Relaxed structures: GaSb/In0.9375Al0.0625As0.4375Sb0.5625 on GaSb(001)

Each layer is strained to the substrate's lattice, and an alloy is one quasirandom cell.

Bulk In0.9375Al0.0625As0.4375Sb0.5625, strained in its (001) plane (1 Al, 7 As, 15 In and 9 Sb atoms), relaxed in r2SCAN+rVV10:
32
Lattice="8.6394 0 0 0 8.6394 0 0 0 13.0298" pbc="T T T"
In 0.041 4.353 0.591
In 4.299 4.234 0.696
In 0.021 8.638 0.795
In 4.316 0.072 0.9
As 2.133 0.042 2.385
As 6.52 0.037 2.368
Sb 2.131 4.284 2.392
Sb 6.523 4.297 2.359
In 2.162 6.575 3.932
In 6.481 6.587 3.95
In 2.065 2.066 4.055
In 6.58 2.06 4.072
As 0.026 2.092 5.696
Sb 4.297 2.104 5.711
Sb 0.015 6.516 5.672
Sb 4.306 6.533 5.677
In 0.023 4.215 7.241
In 0.102 0.072 7.377
In 4.289 4.335 7.363
In 4.19 8.618 7.503
Sb 6.505 0.035 9.006
Sb 6.516 4.275 9.009
Sb 2.11 4.386 9.094
As 2.1 8.576 9.107
Al 2.044 6.6 10.591
In 2.151 2.064 10.682
In 6.595 6.49 10.673
In 6.475 2.139 10.785
As 0.021 2.117 12.243
As 4.292 2.091 12.242
Sb 4.219 6.535 12.153
As 0.125 6.555 12.158

A superlattice of the two layers (1 Al, 10 As, 24 Ga, 23 In and 38 Sb atoms), relaxed in r2SCAN:
96
Lattice="8.6394 0 0 0 8.6394 0 0 0 37.8721" pbc="T T T"
Ga 8.636 4.227 0.706
Ga 4.332 0.008 0.841
Ga 8.631 0.085 0.767
Ga 4.326 4.315 0.768
Sb 2.144 0.019 2.308
Sb 6.499 0.017 2.329
Sb 2.147 4.299 2.266
Sb 6.495 4.3 2.277
Ga 2.162 2.169 3.832
Ga 6.483 2.171 3.841
Ga 2.138 6.469 3.792
Ga 6.505 6.466 3.803
Sb 0.004 6.473 5.349
Sb 4.319 6.474 5.306
Sb 0.004 2.167 5.355
Sb 4.32 2.166 5.351
Ga 0.002 0 6.866
Ga 0.002 4.321 6.875
Ga 4.319 4.33 6.857
Ga 4.32 8.63 6.852
Sb 2.165 4.323 8.385
Sb 6.477 4.324 8.384
Sb 2.164 8.637 8.388
Sb 6.478 8.637 8.387
Ga 2.163 2.166 9.908
Ga 6.479 2.165 9.909
Ga 2.162 6.475 9.91
Ga 6.48 6.475 9.911
Sb 0.003 2.17 11.436
Sb 4.32 2.171 11.433
Sb 0.002 6.469 11.43
Sb 4.32 6.471 11.432
Ga 4.318 0 12.932
Ga 0.004 8.634 12.938
Ga 0.002 4.325 12.98
Ga 4.319 4.322 12.975
Sb 6.477 8.633 14.444
Sb 2.164 4.328 14.511
Sb 6.477 4.326 14.504
Sb 2.165 8.632 14.457
Ga 2.159 2.135 15.996
Ga 6.481 2.131 15.983
Ga 2.175 6.506 16.03
Ga 6.464 6.509 16.011
Sb 4.327 2.107 17.496
Sb 8.632 2.113 17.497
Sb 8.63 6.534 17.512
Sb 4.329 6.525 17.562
In 4.346 4.282 19.189
In 8.615 4.319 19.153
In 8.633 0.01 19.338
In 4.329 0.033 19.368
As 2.146 0.032 20.865
As 6.495 0.045 20.897
Sb 2.145 4.288 20.853
Sb 6.497 4.281 20.934
In 2.158 6.568 22.421
In 2.091 2.071 22.53
In 6.48 6.596 22.475
In 6.554 2.045 22.621
As 0.046 2.08 24.176
Sb 4.277 2.099 24.242
Sb 0.023 6.507 24.173
Sb 4.294 6.534 24.178
In 0.03 4.198 25.73
In 0.103 0.067 25.868
In 4.286 4.343 25.868
In 4.176 8.604 26.014
Sb 6.504 0.037 27.496
Sb 6.522 4.274 27.497
Sb 2.107 4.391 27.59
As 2.091 8.576 27.603
Al 2.041 6.604 29.08
In 2.152 2.067 29.164
In 6.598 6.49 29.159
In 6.475 2.141 29.276
Sb 4.215 6.534 30.633
As 0.13 6.559 30.638
As 0.027 2.116 30.723
As 4.286 2.085 30.724
In 0.066 4.357 32.089
In 4.276 4.23 32.2
In 0.029 0 32.304
In 4.313 0.068 32.412
Sb 6.527 4.309 33.809
As 2.132 0.049 33.907
As 6.526 0.035 33.863
Sb 2.128 4.286 33.922
In 6.486 6.57 35.42
In 6.601 2.094 35.515
In 2.16 6.587 35.458
In 2.044 2.066 35.589
Sb 4.341 2.13 37.164
As 8.621 2.126 37.221
Sb 4.334 6.515 37.178
Sb 8.631 6.506 37.179
